Relaxed structures from a DFT study of the aqueous oxidation of the Si-Si bond of Si(SiH3)(CH3)(OH)-SiH3 (a cluster model of silicon with carbon) by H2O2; 3 further explicit waters, multistep oxidation

They can include metastable forms and fragments. Learned potentials proposed many of the starting structures.

The reactants' complex (1 C, 18 H, 6 O and 3 Si atoms, singlet), relaxed in B3LYP-D4 in a continuum of water:
28
pbc="F F F"
C 1.384 2.339 -0.693
Si 1.34 0.786 0.338
O -0.127 0.042 -0.006
Si 3.083 -0.687 -0.245
Si 1.427 1.273 2.641
O -3.423 -1.681 -1.694
O -3.405 -1.495 -0.264
O -1.028 -2.261 0.94
O -2.683 1.076 -0.011
O -0.89 -1.096 -2.413
H 0.54 2.999 -0.433
H 2.322 2.89 -0.518
H 1.32 2.093 -1.765
H -1.919 -2.122 0.539
H 3.034 -1.018 -1.697
H 4.412 -0.084 0.048
H 2.978 -1.961 0.519
H 2.732 1.891 3.003
H 0.343 2.217 3.031
H 1.267 0.033 3.449
H -2.471 -1.531 -1.96
H -3.261 -0.509 -0.165
H -1.183 -2.317 1.895
H -0.37 -0.812 0.455
H -1.723 0.852 -0.035
H -2.843 1.592 -0.816
H -0.535 -0.637 -1.616
H -0.319 -1.872 -2.526

The products' complex (1 C, 18 H, 6 O and 3 Si atoms, singlet), relaxed in B3LYP-D4 in a continuum of water:
28
pbc="F F F"
C 1.623 1.861 -1.605
Si 0.831 1.12 -0.104
O 1.577 -0.331 0.184
Si 0.879 2.457 1.827
Si -1.873 0.794 -1.648
O -0.782 0.829 -0.406
O -1.715 -1.088 1.663
O 0.854 -1.516 2.468
O -1.706 -2.943 -0.356
O 0.707 -2.35 -1.514
H 1.116 2.796 -1.893
H 2.684 2.088 -1.411
H 1.569 1.158 -2.454
H 1.095 -1.657 -0.931
H 0.228 3.77 1.568
H 2.274 2.712 2.276
H 0.148 1.789 2.937
H -2.091 2.167 -2.164
H -3.14 0.25 -1.112
H -1.377 -0.069 -2.747
H 1.334 -3.088 -1.482
H -1.545 -0.277 1.151
H -0.117 -1.388 2.305
H 1.39 -0.775 1.06
H -1.775 -1.785 0.963
H -2.39 -2.771 -1.02
H 1.051 -0.995 3.261
H -0.848 -2.756 -0.814

An intermediate (1 C, 18 H, 6 O and 3 Si atoms, singlet), relaxed in B3LYP-D4 in a continuum of water:
28
pbc="F F F"
C -1.955 0.281 2.183
Si -0.795 0.094 0.711
O 0.346 1.418 0.605
Si -2.17 1.303 -0.931
Si -1.038 -1.927 -0.548
O 0.527 -0.909 1.552
O 1.32 -0.167 2.563
O 1.637 1.894 -1.477
O 2.254 -0.378 -2.28
O 2.569 -1.745 -0.014
H -2.135 1.345 2.406
H -2.931 -0.175 1.948
H -1.565 -0.203 3.093
H 1.028 1.335 1.301
H -2.608 2.659 -0.46
H -1.492 1.572 -2.243
H -3.446 0.613 -1.312
H -0.439 -3.212 -0.083
H -2.503 -2.177 -0.697
H -0.524 -1.713 -1.936
H 3.392 -1.503 0.438
H 0.778 -0.268 3.367
H 1.08 2.354 -2.13
H 1.058 1.727 -0.606
H 2.39 -0.914 -1.444
H 1.499 -0.792 -2.73
H 1.887 0.933 -1.867
H 1.838 -1.448 0.591
